Relaxed structures from a DFT study of interstitial O in a stack of amorphous Al2O3 between TiN(001) electrodes with 5.2 more O per nm²

They can include metastable forms and reference structures, such as a clean host or a free molecule. Learned potentials proposed many of the starting structures, and made any amorphous part.

A periodic cell (Al68N65O115Ti65), relaxed in r2SCAN:
313
Lattice="10.79 0 0 0 10.79 0 0.1492 -0.0123 27.499" pbc="T T T"
N 5.173 1.315 0.142
Ti 8.797 4.221 0.084
N 0.125 4.751 0.107
Ti 2.331 4.954 0.076
N 4.32 5.471 0.063
Ti 10.642 6.778 0.148
N 10.095 8.812 0.143
Ti 1.46 9.271 0.114
N 1.095 0.5 0.168
N 9.261 2.235 0.151
N 2.854 3.023 0.187
N 6.825 3.81 0.157
N 8.463 6.286 0.176
N 1.816 7.154 0.24
N 5.904 7.945 0.21
Ti 7.992 8.535 0.214
N 3.461 9.589 0.166
N 7.461 10.402 0.228
Ti 0.957 0.583 2.192
N 3.081 0.92 2.215
Ti 5.146 1.33 2.204
N 7.219 1.747 2.216
Ti 9.336 2.112 2.177
Ti 2.681 2.968 2.181
Ti 6.777 3.777 2.229
N 8.877 4.231 2.167
Ti 0.184 4.559 2.166
N 2.246 5.043 2.184
N 6.378 5.893 2.185
Ti 8.434 6.303 2.226
N 10.539 6.74 2.207
N 3.889 7.548 2.246
N 8.035 8.403 2.24
Ti 10.123 8.92 2.208
N 1.409 9.241 2.216
Ti 3.487 9.642 2.247
Ti 7.625 10.515 2.24
N 9.706 0.11 2.284
N 0.593 2.583 2.282
N 4.748 3.397 2.267
Ti 4.335 5.465 2.265
Ti 1.876 7.139 2.274
Ti 5.889 7.98 2.267
N 5.529 10.051 2.261
N 0.995 0.509 4.341
N 5.146 1.33 4.339
N 9.295 2.163 4.335
N 2.658 2.991 4.339
N 6.804 3.819 4.344
Ti 8.889 4.239 4.334
N 0.164 4.652 4.322
Ti 2.226 5.055 4.328
Ti 6.393 5.883 4.334
N 8.463 6.317 4.339
Ti 10.531 6.735 4.298
Ti 8.056 8.392 4.323
N 10.118 8.814 4.347
Ti 1.388 9.224 4.319
N 3.477 9.632 4.347
Ti 9.707 0.099 4.365
Ti 3.076 0.92 4.365
Ti 7.218 1.747 4.366
Ti 0.586 2.58 4.383
Ti 4.736 3.393 4.378
N 4.312 5.476 4.359
N 1.817 7.141 4.357
Ti 3.884 7.561 4.382
N 5.966 7.972 4.356
Ti 5.548 10.057 4.369
N 7.631 10.468 4.358
Ti 5.149 1.314 6.446
Ti 0.155 4.682 6.444
Ti 8.485 6.35 6.439
Ti 5.993 7.978 6.438
Ti 3.472 9.623 6.441
N 9.715 0.083 6.483
Ti 0.987 0.483 6.463
N 3.064 0.913 6.496
N 7.227 1.74 6.493
Ti 9.31 2.145 6.464
N 0.58 2.586 6.512
Ti 2.644 2.994 6.453
N 4.726 3.403 6.507
Ti 6.814 3.832 6.465
N 8.885 4.244 6.492
N 2.227 5.069 6.494
Ti 4.301 5.49 6.474
N 6.397 5.901 6.49
N 10.527 6.735 6.451
Ti 1.779 7.146 6.465
N 3.894 7.557 6.511
N 8.052 8.395 6.5
Ti 10.111 8.804 6.494
N 1.398 9.216 6.473
N 5.561 10.043 6.493
Ti 7.654 10.442 6.459
N 1.027 0.507 8.504
N 5.134 1.322 8.506
N 9.314 2.165 8.499
N 2.652 2.976 8.527
N 6.817 3.813 8.512
N 4.318 5.493 8.532
N 8.449 6.346 8.524
N 1.785 7.136 8.495
N 5.999 7.971 8.527
N 10.096 8.806 8.545
N 3.484 9.62 8.509
N 0.141 4.686 8.578
N 7.646 10.463 8.56
Ti 3.065 0.882 8.708
Ti 7.237 1.693 8.694
Ti 0.608 2.574 8.702
Ti 4.675 3.34 8.668
Ti 8.905 4.235 8.668
Ti 6.461 5.947 8.704
Ti 3.92 7.596 8.674
Ti 2.167 5.11 8.763
Ti 1.414 9.187 8.83
Ti 5.547 10.04 8.762
Ti 9.768 0.105 8.901
Ti 8.003 8.443 8.897
Ti 10.438 6.771 9.002
O 7.177 1.941 10.483
O 4.853 3.611 10.518
O 2.504 5.185 10.528
O 6.292 5.6 10.509
O 3.924 7.32 10.543
O 1.573 8.995 10.533
O 10.016 0.173 10.575
O 3.119 0.922 10.615
O 0.58 2.631 10.608
O 8.649 4.139 10.561
O 5.513 9.955 10.558
O 10.124 6.908 10.716
Al 6.772 3.786 10.849
Al 4.41 5.535 10.778
O 7.884 8.524 10.809
Al 10.006 3.46 11.509
Al 1.985 1.914 11.643
Al 2.646 8.105 11.586
Al 4.377 0.156 11.758
Al 9.241 7.967 11.86
Al 6.837 9.643 11.958
Al 7.334 1.481 12.251
O 2.68 3.392 12.256
Al 1.91 5.006 12.3
Al 10.098 0.082 12.408
O 9.097 2.252 12.448
O 3.598 9.392 12.362
O 8.266 10.672 12.371
O 5.983 0.334 12.544
O 6.394 3.113 12.518
O 0.16 4.568 12.469
O 4.479 5.255 12.519
O 1.977 6.802 12.548
O 10.433 9.096 12.54
O 1.035 0.891 12.693
Al 4.502 3.336 12.701
O 4.015 1.502 12.937
O 6.052 8.579 13.241
O 8.611 7.787 13.533
Al 4.398 8.773 13.815
Al 9.3 2.463 14.206
Al 10.419 8.358 14.18
O 10.038 0.549 14.256
O 8.948 4.254 14.306
O 1.922 4.964 14.302
Al 4.824 5.649 14.291
Al 10.775 4.66 14.352
O 10.701 6.561 14.436
Al 1.953 6.869 14.436
O 3.833 7.192 14.386
O 1.471 8.64 14.408
Al 0.98 1.274 14.483
O 4.427 3.873 14.498
O 6.549 6.128 14.517
Al 7.122 7.968 14.54
O 0.177 2.849 14.606
Al 4.037 1.068 14.667
O 2.583 2.021 14.896
O 3.847 10.082 14.915
O 8.016 1.6 15.046
Al 2.813 3.709 15.237
Al 7.82 5.151 15.269
O 7.424 9.716 15.339
Al 8.88 10.698 15.442
Al 2.273 9.55 15.645
O 9.889 9.087 15.721
O 1.349 0.203 15.879
O 5.206 1.495 15.921
Al 6.757 2.277 15.984
O 1.518 6.841 16.202
O 6.086 7.973 16.201
O 6.967 3.979 16.262
O 10.69 4.732 16.345
O 8.677 6.355 16.3
Al 10.532 6.474 16.269
O 4.364 5.545 16.48
O 2.35 3.719 16.987
Al 6.913 9.352 16.993
Al 5.47 6.661 17.154
O 2.834 8.79 17.159
O 8.936 0.119 17.29
Al 0.616 3.651 17.481
Al 9.841 9.258 17.533
Al 1.348 0.715 17.625
O 10.823 1.977 17.552
O 6.947 1.911 17.739
O 3.265 0.932 17.799
Al 5.066 1.476 17.808
Al 1.713 7.443 17.806
O 10.521 7.472 17.849
Al 3.596 4.71 17.862
Al 8.284 6.744 17.994
O 8.152 8.517 17.97
O 0.67 9.865 17.981
O 5.67 10.171 18.029
Al 6.87 3.85 18.136
O 6.75 5.848 18.117
O 4.857 3.365 18.161
Al 4.152 9.19 18.197
Al 9.039 1.695 18.275
O 8.724 3.54 18.369
O 2.347 5.897 18.478
O 4.704 7.535 18.489
O 0.372 3.977 19.287
O 9.185 6.171 19.467
O 1.464 0.738 19.553
Al 3.195 1.031 19.601
O 1.44 7.841 19.629
O 5.012 1.278 19.715
Al 9.456 4.422 19.686
O 4.283 5.259 19.803
Al 1.02 9.789 19.753
O 3.679 9.891 19.757
O 6.623 3.785 19.896
Al 10.417 7.468 19.904
O 10.049 9.283 19.935
O 9.237 1.268 20.044
Al 4.84 3.388 20.119
Al 5.224 6.866 20.105
O 3.06 2.785 20.187
Al 2.7 6.308 20.169
Al 5.646 10.308 20.156
O 6.106 8.506 20.359
Al 1.521 3.509 20.572
Al 8.861 10.329 20.932
O 7.112 0.141 21.077
O 3.726 7.457 21.093
O 1.794 5.163 21.198
O 6.511 6.182 21.25
O 8.957 3.932 21.334
O 1.697 9.743 21.42
Al 6.9 4.392 21.52
Al 9.695 2.107 21.636
Al 3.414 9.17 21.596
O 10.621 6.95 21.652
Al 6.968 7.84 21.724
O 8.515 8.597 21.677
O 0.612 2.681 21.831
O 4.856 10.197 21.847
O 5.343 3.457 21.907
O 9.961 0.273 22.228
Al 0.86 5.821 22.527
Al 6.026 0.48 22.566
Al 0.754 10.398 22.75
Al 9.657 7.884 22.877
O 7.282 4.609 23.272
O 4.725 1.427 23.407
O 9.082 2.449 23.361
O 1.725 0.941 23.458
Al 4.599 3.32 23.55
O 2.037 6.636 23.531
O 6.533 7.755 23.464
O 3.152 9.431 23.502
Al 1.285 2.734 23.557
O 2.805 3.677 23.578
Al 9.044 4.371 23.554
O 0.18 4.549 23.622
O 0.459 8.795 23.591
O 7.275 -0.005 23.703
O 9.025 6.383 23.697
O 4.729 5.296 23.809
Al 6.315 5.982 23.945
Al 3.373 0.376 23.967
O 9.009 9.091 24.046
Al 8.594 1.033 24.335
Al 3.101 5.468 24.366
Al 2.206 8.22 24.392
Al 7.218 9.092 24.518
O 0.607 2.698 25.319
O 9.935 0.253 25.381
O 4.953 3.305 25.389
O 3.527 7.339 25.444
O 9.263 4.563 25.529
Al 8.718 6.395 25.528
Ti 10.226 8.969 25.485
O 5.848 9.645 25.549
O 7.621 1.712 25.639
Al 0.331 4.494 25.585
O 6.897 6.003 25.618
O 3.268 0.755 25.653
O 2.047 5.027 25.717
O 10.493 6.956 25.732
O 1.38 9.096 25.75
O 8.199 8.184 25.873
Ti 10.777 1.43 26.587
Ti 4.968 3.374 27.108
Ti 3.937 7.494 27.194
Ti 7.373 1.615 27.348
Ti 5.63 9.94 27.257
Ti 3.257 0.99 27.365
Ti 6.465 5.941 27.486

A periodic cell (Al68N65O115Ti65), relaxed in r2SCAN:
313
Lattice="10.79 0 0 0 10.79 0 0.1492 -0.0123 27.499" pbc="T T T"
Ti 8.768 4.16 -0.002
N 2.688 2.957 0.144
N 0.163 4.587 0.12
Ti 2.32 4.961 0.073
N 4.315 5.458 0.066
Ti 10.651 6.778 0.146
Ti 1.42 9.318 0.084
N 1.12 0.547 0.199
N 5.19 1.299 0.152
N 9.315 2.297 0.209
N 6.807 3.8 0.151
N 8.466 6.274 0.183
N 1.819 7.139 0.248
N 5.924 7.93 0.211
Ti 8.023 8.514 0.21
N 10.123 8.728 0.16
N 3.461 9.573 0.168
N 7.479 10.381 0.234
Ti 0.957 0.531 2.194
N 3.095 0.899 2.235
Ti 5.156 1.31 2.209
N 7.22 1.731 2.217
Ti 9.306 2.099 2.155
N 0.588 2.556 2.197
Ti 2.7 2.95 2.235
N 4.734 3.377 2.239
Ti 6.772 3.776 2.235
N 8.867 4.223 2.186
Ti 0.17 4.567 2.206
N 2.246 5.029 2.195
N 6.378 5.877 2.184
Ti 8.436 6.275 2.209
N 10.542 6.709 2.216
N 3.893 7.533 2.247
N 8.041 8.38 2.24
Ti 10.128 8.884 2.222
N 1.41 9.225 2.216
Ti 7.64 10.489 2.241
N 9.707 0.089 2.296
Ti 4.33 5.452 2.26
Ti 1.877 7.129 2.277
Ti 5.898 7.96 2.266
Ti 3.489 9.622 2.253
N 5.534 10.03 2.263
N 0.994 0.492 4.345
N 5.149 1.314 4.343
N 9.295 2.146 4.336
N 2.655 2.972 4.341
N 6.803 3.804 4.344
N 0.163 4.632 4.332
Ti 2.227 5.042 4.327
Ti 6.396 5.872 4.342
N 8.463 6.297 4.338
Ti 10.528 6.708 4.308
Ti 8.055 8.375 4.329
Ti 1.391 9.208 4.332
Ti 9.707 0.08 4.378
Ti 3.08 0.899 4.364
Ti 7.227 1.731 4.37
Ti 0.577 2.555 4.371
Ti 4.733 3.379 4.375
Ti 8.885 4.221 4.354
N 4.312 5.46 4.359
N 1.818 7.125 4.363
Ti 3.89 7.543 4.385
N 5.969 7.956 4.359
N 10.12 8.793 4.353
N 3.48 9.614 4.351
Ti 5.554 10.037 4.372
N 7.634 10.449 4.362
Ti 5.153 1.301 6.448
Ti 2.645 2.976 6.442
Ti 0.156 4.663 6.44
Ti 8.488 6.333 6.449
Ti 5.997 7.962 6.441
Ti 3.472 9.61 6.443
N 9.716 0.068 6.489
Ti 0.985 0.468 6.464
N 3.066 0.897 6.497
N 7.228 1.725 6.497
Ti 9.31 2.133 6.468
N 0.579 2.569 6.506
N 4.727 3.388 6.507
Ti 6.808 3.816 6.465
N 8.885 4.228 6.498
N 2.228 5.053 6.495
Ti 4.3 5.474 6.477
N 6.396 5.887 6.494
N 10.527 6.72 6.46
Ti 1.778 7.131 6.47
N 3.896 7.543 6.513
N 8.053 8.379 6.501
Ti 10.114 8.785 6.497
N 1.399 9.201 6.48
N 5.564 10.029 6.495
Ti 7.655 10.43 6.465
N 1.028 0.494 8.508
N 5.134 1.31 8.507
N 9.316 2.151 8.505
N 2.653 2.962 8.524
N 6.818 3.8 8.515
N 4.318 5.48 8.532
N 8.449 6.334 8.529
N 1.785 7.121 8.498
N 6 7.96 8.53
N 3.486 9.608 8.512
N 0.142 4.673 8.582
N 10.095 8.793 8.552
N 7.648 10.448 8.564
Ti 3.065 0.87 8.711
Ti 7.239 1.683 8.698
Ti 0.607 2.56 8.71
Ti 4.672 3.327 8.674
Ti 8.908 4.22 8.665
Ti 6.463 5.933 8.703
Ti 3.921 7.583 8.677
Ti 2.164 5.095 8.767
Ti 1.414 9.176 8.831
Ti 5.547 10.027 8.766
Ti 9.77 0.092 8.905
Ti 8.004 8.432 8.907
Ti 10.439 6.758 9.008
O 7.177 1.932 10.485
O 4.852 3.601 10.518
O 2.504 5.177 10.528
O 6.291 5.59 10.509
O 3.925 7.312 10.543
O 1.574 8.987 10.533
O 10.018 0.167 10.578
O 3.121 0.915 10.615
O 0.584 2.625 10.609
O 8.649 4.131 10.561
O 5.515 9.948 10.561
O 10.123 6.901 10.721
Al 6.775 3.779 10.85
Al 4.411 5.528 10.78
O 7.885 8.516 10.815
Al 10.008 3.458 11.511
Al 1.994 1.909 11.65
Al 2.649 8.101 11.589
Al 4.379 0.152 11.761
Al 9.243 7.962 11.867
Al 6.838 9.639 11.963
Al 7.335 1.478 12.256
O 2.682 3.392 12.257
Al 1.911 5.003 12.306
Al 10.098 0.08 12.411
O 9.097 2.25 12.449
O 3.6 9.388 12.361
O 8.267 10.669 12.372
O 5.983 0.332 12.546
O 6.393 3.109 12.519
O 0.162 4.566 12.469
O 4.48 5.251 12.52
O 1.977 6.799 12.547
O 10.433 9.094 12.541
O 1.036 0.89 12.694
Al 4.503 3.334 12.707
O 4.011 1.499 12.936
O 6.053 8.578 13.244
O 8.611 7.788 13.537
Al 4.399 8.774 13.818
Al 9.299 2.466 14.206
Al 10.421 8.363 14.185
O 10.039 0.55 14.256
O 8.948 4.257 14.305
O 1.924 4.966 14.304
Al 4.824 5.651 14.292
Al 10.775 4.663 14.355
O 10.702 6.564 14.433
Al 1.952 6.873 14.435
O 3.832 7.192 14.383
O 1.473 8.644 14.403
Al 0.981 1.281 14.481
O 4.429 3.875 14.5
O 6.548 6.131 14.516
Al 7.122 7.971 14.543
O 0.176 2.853 14.603
Al 4.033 1.071 14.669
O 2.584 2.031 14.894
O 3.846 10.086 14.912
O 8.015 1.602 15.043
Al 2.817 3.716 15.246
Al 7.82 5.155 15.268
O 7.427 9.719 15.338
Al 8.885 10.698 15.445
Al 2.271 9.554 15.644
O 9.893 9.09 15.728
O 1.353 0.211 15.872
O 5.206 1.499 15.919
Al 6.757 2.281 15.98
O 1.514 6.854 16.2
O 6.082 7.979 16.197
O 6.964 3.983 16.256
O 10.693 4.739 16.345
O 8.676 6.361 16.297
Al 10.53 6.482 16.27
O 4.357 5.548 16.478
O 2.349 3.723 16.993
Al 6.911 9.357 16.992
Al 5.463 6.668 17.149
O 2.844 8.793 17.15
O 8.939 0.125 17.29
O 10.819 1.987 17.542
Al 0.614 3.66 17.488
Al 9.845 9.269 17.549
Al 1.348 0.728 17.617
O 6.951 1.917 17.735
O 3.267 0.94 17.795
Al 5.069 1.479 17.807
Al 1.71 7.46 17.802
Al 3.592 4.72 17.868
O 10.521 7.479 17.851
Al 8.277 6.748 17.99
O 8.147 8.521 17.968
O 0.691 9.869 17.965
O 5.667 10.184 18.021
Al 6.866 3.859 18.131
O 6.744 5.852 18.108
O 4.857 3.37 18.157
Al 4.152 9.202 18.195
Al 9.03 1.71 18.266
O 8.722 3.557 18.36
O 2.335 5.909 18.472
O 4.698 7.543 18.483
O 0.371 3.978 19.296
O 1.459 0.757 19.543
O 9.181 6.178 19.462
Al 3.192 1.043 19.598
O 1.438 7.857 19.627
O 5.012 1.287 19.715
Al 9.453 4.429 19.685
Al 1.027 9.804 19.743
O 4.274 5.269 19.788
O 3.675 9.903 19.755
O 6.619 3.791 19.892
Al 10.406 7.485 19.891
O 10.051 9.308 19.887
O 9.219 1.291 20.029
Al 4.836 3.398 20.114
Al 5.208 6.877 20.1
O 3.059 2.793 20.189
Al 2.687 6.323 20.16
Al 5.638 10.321 20.164
O 6.081 8.521 20.352
Al 1.519 3.511 20.589
Al 8.862 10.341 20.905
O 7.109 0.139 21.087
O 3.714 7.467 21.092
O 1.801 5.172 21.196
O 6.5 6.193 21.233
O 8.947 3.946 21.334
O 1.695 9.772 21.415
Al 6.895 4.408 21.511
Al 9.698 2.112 21.633
O 10.634 6.961 21.638
O 8.527 8.562 21.585
Al 3.407 9.184 21.598
Al 6.965 7.85 21.696
O 0.608 2.705 21.858
O 5.332 3.486 21.903
O 4.848 10.216 21.855
O 9.971 0.29 22.174
Al 0.868 5.835 22.516
Al 6.02 0.505 22.573
Al 0.75 10.448 22.737
Al 9.644 7.88 22.84
O 7.277 4.633 23.262
O 4.705 1.458 23.393
O 9.088 2.469 23.362
O 6.531 7.775 23.439
O 1.708 0.984 23.487
Al 4.582 3.347 23.543
Al 9.032 4.368 23.546
O 2.023 6.667 23.533
O 3.13 9.453 23.498
Al 1.266 2.782 23.622
O 2.797 3.721 23.588
O 0.171 4.575 23.616
O 0.43 8.85 23.583
O 7.255 0.06 23.736
O 9.042 6.389 23.702
O 4.741 5.316 23.824
Al 6.326 6.01 23.938
O 8.946 9.081 23.924
Al 3.358 0.4 23.956
Al 8.579 1.105 24.386
Al 3.116 5.522 24.371
Al 2.171 8.255 24.395
Al 7.225 9.113 24.486
O 9.867 0.2 25.271
O 0.677 2.85 25.436
O 4.931 3.303 25.402
O 3.517 7.374 25.443
Ti 10.157 9.264 25.366
O 9.193 4.516 25.521
Al 0.304 4.74 25.528
Al 8.746 6.399 25.528
O 6.909 6.05 25.614
O 5.882 9.617 25.563
O 3.326 0.71 25.655
O 7.616 1.774 25.687
O 2.092 5.08 25.733
O 1.336 9.11 25.747
O 10.596 6.591 25.767
O 8.32 8.216 25.849
Ti 4.939 3.346 27.113
Ti 3.916 7.502 27.195
Ti 0.675 2.386 27.263
Ti 5.658 9.922 27.266
Ti 3.287 0.908 27.368
Ti 7.389 1.606 27.386
Ti 6.459 5.93 27.471

A periodic cell (Al68N65O115Ti65), relaxed in r2SCAN:
313
Lattice="10.79 0 0 0 10.79 0 0.1492 -0.0123 27.499" pbc="T T T"
Ti 9.675 0.154 0.036
Ti 2.307 4.929 0.024
Ti 10.631 6.8 0.041
N 1.006 0.488 0.069
N 5.133 1.308 0.099
N 4.331 5.48 0.092
N 8.486 6.37 0.122
Ti 8.09 8.484 0.057
N 3.492 9.631 0.149
N 7.63 10.466 0.133
N 9.145 2.169 0.223
N 2.856 3.019 0.173
N 6.839 3.826 0.157
N 0.156 4.749 0.162
N 1.83 7.163 0.219
N 5.941 7.951 0.174
N 10.116 8.852 0.202
Ti 1.008 0.591 2.149
Ti 2.666 2.968 2.137
N 8.888 4.243 2.148
Ti 0.185 4.592 2.106
N 9.713 0.118 2.163
N 3.076 0.923 2.166
Ti 5.129 1.35 2.215
N 7.195 1.749 2.233
Ti 9.324 2.179 2.197
N 4.752 3.407 2.249
Ti 6.789 3.8 2.206
N 2.252 5.05 2.17
Ti 4.342 5.468 2.234
N 6.396 5.902 2.165
Ti 8.463 6.318 2.193
N 10.549 6.743 2.205
Ti 1.869 7.149 2.238
N 3.901 7.557 2.212
Ti 5.931 7.974 2.226
N 8.048 8.407 2.183
N 1.419 9.243 2.211
Ti 3.49 9.644 2.222
N 5.554 10.055 2.197
N 0.593 2.587 2.278
Ti 10.146 8.852 2.251
Ti 7.605 10.494 2.254
Ti 9.718 0.111 4.297
N 0.997 0.515 4.312
Ti 3.063 0.927 4.342
N 5.142 1.335 4.321
Ti 7.208 1.762 4.349
N 9.295 2.173 4.33
N 2.658 2.997 4.325
N 6.807 3.829 4.332
Ti 8.896 4.251 4.347
N 0.168 4.662 4.32
Ti 2.232 5.063 4.328
N 4.314 5.483 4.34
Ti 6.394 5.889 4.32
N 8.47 6.319 4.315
Ti 10.544 6.731 4.307
N 1.823 7.146 4.34
N 5.974 7.978 4.33
Ti 8.06 8.391 4.303
N 10.127 8.814 4.347
Ti 1.404 9.223 4.322
N 3.48 9.638 4.323
Ti 5.558 10.057 4.334
N 7.633 10.475 4.341
Ti 0.59 2.596 4.374
Ti 4.73 3.408 4.362
Ti 3.886 7.559 4.356
N 9.713 0.09 6.448
Ti 0.986 0.491 6.446
Ti 5.14 1.319 6.424
Ti 2.638 2.998 6.448
Ti 0.153 4.685 6.448
Ti 8.481 6.358 6.428
Ti 5.993 7.986 6.423
Ti 3.476 9.629 6.421
Ti 7.654 10.447 6.428
N 3.063 0.918 6.481
N 7.226 1.745 6.478
Ti 9.311 2.147 6.45
N 0.579 2.591 6.502
N 4.723 3.411 6.491
Ti 6.814 3.839 6.457
N 8.883 4.25 6.491
N 2.227 5.075 6.486
Ti 4.302 5.499 6.459
N 6.395 5.909 6.478
N 10.527 6.741 6.451
Ti 1.779 7.15 6.459
N 3.897 7.564 6.493
N 8.05 8.402 6.476
Ti 10.111 8.815 6.469
N 1.398 9.224 6.464
N 5.56 10.048 6.47
N 1.023 0.51 8.492
N 5.128 1.326 8.494
N 9.312 2.168 8.489
N 2.647 2.979 8.518
N 6.809 3.82 8.5
N 4.313 5.503 8.519
N 8.443 6.353 8.518
N 1.787 7.14 8.489
N 5.995 7.976 8.509
N 10.089 8.813 8.538
N 3.48 9.625 8.496
N 7.64 10.466 8.544
N 0.138 4.691 8.583
Ti 3.062 0.887 8.714
Ti 7.23 1.694 8.685
Ti 0.597 2.578 8.7
Ti 4.674 3.349 8.661
Ti 8.899 4.241 8.658
Ti 6.453 5.953 8.701
Ti 3.913 7.597 8.676
Ti 2.166 5.114 8.763
Ti 1.41 9.194 8.816
Ti 5.539 10.045 8.764
Ti 9.763 0.107 8.904
Ti 8.001 8.452 8.895
Ti 10.429 6.779 9
O 7.169 1.945 10.472
O 4.846 3.622 10.499
O 2.497 5.183 10.529
O 6.28 5.606 10.506
O 3.913 7.321 10.542
O 1.568 8.998 10.519
O 5.488 9.945 10.549
O 10.004 0.177 10.577
O 3.103 0.928 10.623
O 0.566 2.625 10.608
O 8.634 4.137 10.554
O 10.105 6.918 10.711
Al 6.759 3.789 10.85
Al 4.402 5.535 10.8
O 7.866 8.528 10.801
Al 9.986 3.454 11.509
Al 2.628 8.106 11.588
Al 1.96 1.91 11.662
Al 4.351 0.158 11.774
Al 9.218 7.97 11.864
Al 6.817 9.638 11.965
Al 7.317 1.482 12.245
O 2.67 3.387 12.261
Al 1.893 5.001 12.309
Al 10.079 0.082 12.419
O 3.574 9.393 12.369
O 8.249 10.67 12.371
O 5.968 0.339 12.514
O 9.072 2.253 12.453
O 6.368 3.11 12.511
O 0.139 4.56 12.47
O 4.464 5.248 12.54
O 1.951 6.803 12.544
O 10.416 9.094 12.538
O 1.006 0.892 12.716
Al 4.485 3.332 12.74
O 4.004 1.493 12.973
O 6.02 8.589 13.248
O 8.574 7.807 13.532
Al 4.366 8.772 13.832
Al 9.249 2.472 14.216
Al 10.387 8.36 14.181
O 10.002 0.543 14.27
O 8.904 4.261 14.307
O 1.891 4.96 14.294
Al 4.796 5.657 14.337
Al 10.736 4.66 14.354
O 10.668 6.566 14.435
Al 1.917 6.871 14.438
O 3.794 7.191 14.39
O 1.435 8.644 14.426
Al 0.936 1.261 14.527
O 4.396 3.877 14.527
O 6.522 6.14 14.517
O 0.131 2.841 14.621
Al 7.082 7.977 14.558
Al 3.996 1.055 14.708
O 2.541 2.014 14.901
O 3.805 10.069 14.933
O 7.956 1.608 15.043
Al 2.771 3.702 15.233
Al 7.771 5.149 15.285
O 7.372 9.724 15.354
Al 8.825 10.703 15.439
O 9.845 9.08 15.714
Al 2.234 9.545 15.678
O 1.332 0.208 15.945
O 5.144 1.475 15.977
Al 6.694 2.256 16.017
O 1.494 6.822 16.202
O 6.018 8.005 16.203
O 6.912 3.971 16.267
O 10.663 4.729 16.311
O 8.638 6.346 16.316
Al 10.496 6.472 16.276
O 4.334 5.588 16.505
O 2.331 3.701 16.981
Al 6.837 9.38 17.018
Al 5.339 6.781 17.229
O 2.756 8.805 17.216
O 8.902 0.135 17.262
Al 0.583 3.648 17.446
Al 9.781 9.254 17.509
O 10.854 1.968 17.625
Al 1.38 0.674 17.734
O 6.907 1.903 17.768
Al 1.722 7.41 17.806
O 3.347 0.585 17.914
Al 5.045 1.403 17.929
Al 3.591 4.686 17.861
O 10.502 7.46 17.852
Al 8.193 6.762 17.989
O 8.107 8.535 17.956
Al 6.814 3.839 18.127
O 6.646 5.92 18.134
O 0.545 9.893 18.051
O 5.684 10.24 18.124
O 4.836 3.341 18.173
Al 9.018 1.684 18.263
O 8.685 3.526 18.324
Al 3.996 9.501 18.261
O 2.346 5.867 18.485
O 4.638 7.732 18.552
O 0.296 4.118 19.201
O 9.094 6.173 19.45
O 1.51 0.654 19.618
O 1.429 7.815 19.611
Al 9.366 4.424 19.654
O 4.327 5.336 19.77
Al 0.911 9.747 19.795
O 4.993 1.322 19.865
O 6.616 3.836 19.884
Al 10.414 7.383 19.854
O 9.191 1.224 20.003
O 9.948 9.163 20.008
O 3.788 9.923 20.034
Al 3.17 1.041 20.146
O 3.005 2.911 20.056
Al 4.82 3.438 20.124
Al 5.246 6.952 20.111
Al 2.748 6.346 20.155
Al 5.635 10.337 20.301
Al 1.477 3.651 20.406
O 6.157 8.566 20.464
Al 8.831 10.299 20.935
O 3.739 7.461 21.149
O 7.13 0.148 21.175
O 1.846 5.196 21.183
O 8.931 3.879 21.3
O 6.525 6.221 21.299
O 1.553 9.573 21.443
Al 6.878 4.408 21.52
Al 9.674 2.086 21.599
O 0.624 2.658 21.596
O 10.594 6.826 21.612
Al 3.354 9.143 21.673
Al 6.948 7.859 21.847
O 5.304 3.54 21.891
O 3.004 1.011 22.023
O 8.481 8.676 22.001
O 9.893 0.267 22.152
O 4.971 10.106 22.266
Al 0.907 5.76 22.531
Al 6.301 0.413 22.744
Al 0.567 10.275 22.714
Al 1.881 2.181 22.755
Al 9.694 7.732 22.848
O 9.052 2.397 23.343
O 7.284 4.573 23.277
O 2.873 3.373 23.454
O 2.963 9.424 23.481
Al 3.78 0.28 23.559
O 5.167 1.469 23.597
Al 4.636 3.333 23.566
Al 9.035 4.265 23.578
O 10.849 4.65 23.591
O 1.996 6.703 23.574
O 6.422 7.742 23.55
O 0.155 8.769 23.561
O 1.113 0.854 23.698
O 8.902 6.449 23.729
O 4.713 5.306 23.834
O 7.561 10.571 23.854
Al 6.335 5.946 23.956
Al 1.81 8.34 24.27
Al 8.671 1.082 24.487
Al 3.245 5.863 24.553
Al 7.002 9.039 24.648
O 4.942 3.368 25.435
Al 0.365 4.626 25.434
O 3.047 0.842 25.465
O 9.206 4.467 25.533
Al 8.768 6.439 25.513
O 3.684 7.332 25.506
O 9.948 0.421 25.576
Ti 0.988 1.137 25.583
O 7.523 1.793 25.604
O 0.654 2.812 25.575
O 6.922 6 25.628
O 8.259 8.28 25.643
O 5.697 9.75 25.576
O 2.156 5.017 25.666
O 10.638 6.516 25.727
O 1.501 9.23 25.721
Ti 4.951 3.399 27.133
Ti 3.309 0.94 27.29
Ti 7.317 1.692 27.314
Ti 3.978 7.53 27.251
Ti 5.662 9.974 27.327
Ti 9.024 4.043 27.465
Ti 6.514 5.942 27.461
Ti 1.574 9.237 27.457
